Relaxed crystal structures

LaCo9Si4 (I4/mcm), relaxed in r2SCAN:
{"group": "I4/mcm", "cell": {"a": 7.725, "c": 11.616}, "sites": [["La", "4a", 0, 0, 0.25], ["Co", "4d", 0, 0.5, 0], ["Co", "16k", 0.0676, 0.1972, 0], ["Co", "16l", 0.1272, 0.6272, 0.3201], ["Si", "16l", 0.1674, 0.6674, 0.1236]]}

LaNi9Si4 (I4/mcm), relaxed in PBEsol:
{"group": "I4/mcm", "cell": {"a": 7.773, "c": 11.32}, "sites": [["La", "4a", 0, 0, 0.25], ["Ni", "4d", 0, 0.5, 0], ["Ni", "16k", 0.0685, 0.2045, 0], ["Ni", "16l", 0.1293, 0.6293, 0.3158], ["Si", "16l", 0.171, 0.671, 0.1175]]}

Ta9Si4B (Fmmm), relaxed in r2SCAN:
{"group": "Fmmm", "cell": {"a": 8.946, "b": 8.894, "c": 21.685}, "sites": [["Ta", "8e", 0.25, 0.25, 0], ["Ta", "16n", 0.1602, 0, 0.0785], ["Ta", "16m", 0, 0.3241, 0.079], ["Ta", "16n", 0.3371, 0, 0.1932], ["Ta", "16m", 0, 0.1623, 0.1933], ["Si", "8g", 0.3722, 0, 0], ["B", "8h", 0, 0.115, 0], ["Si", "16j", 0.25, 0.25, 0.1327], ["Si", "8f", 0.25, 0.25, 0.25]]}

ZrNi9Si4 (I4/mcm), relaxed in r2SCAN:
{"group": "I4/mcm", "cell": {"a": 7.652, "c": 11.2}, "sites": [["Zr", "4a", 0, 0, 0.25], ["Ni", "4d", 0, 0.5, 0], ["Ni", "16k", 0.0704, 0.2006, 0], ["Ni", "16l", 0.1337, 0.6337, 0.3147], ["Si", "16l", 0.1696, 0.6696, 0.119]]}

ThNi9Si4 (Ima2), relaxed in r2SCAN:
{"group": "Ima2", "cell": {"a": 11.205, "b": 8.116, "c": 7.601}, "sites": [["Th", "4a", 0, 0, 0], ["Ni", "4b", 0.25, 0.5093, 0.0014], ["Ni", "4b", 0.25, 0.4342, 0.3133], ["Ni", "4b", 0.25, 0.8008, 0.9479], ["Si", "4b", 0.25, 0.5618, 0.7067], ["Si", "4b", 0.25, 0.2347, 0.0573], ["Si", "8c", 0.3715, 0.6623, 0.1745], ["Ni", "8c", 0.3619, 0.3331, 0.8036], ["Ni", "8c", 0.4332, 0.3813, 0.1139], ["Ni", "8c", 0.4289, 0.6249, 0.8598]]}

ThNi9Si4 (I41/amd), relaxed in r2SCAN:
{"group": "I4_1/amd", "origin": 1, "cell": {"a": 9.974, "c": 7.391}, "sites": [["Th", "4a", 0, 0, 0], ["Ni", "4b", 0, 0, 0.5], ["Ni", "32i", 0.1281, 0.2106, 0.3558], ["Si", "8c", 0, 0.25, 0.125], ["Si", "8d", 0, 0.25, 0.625]]}
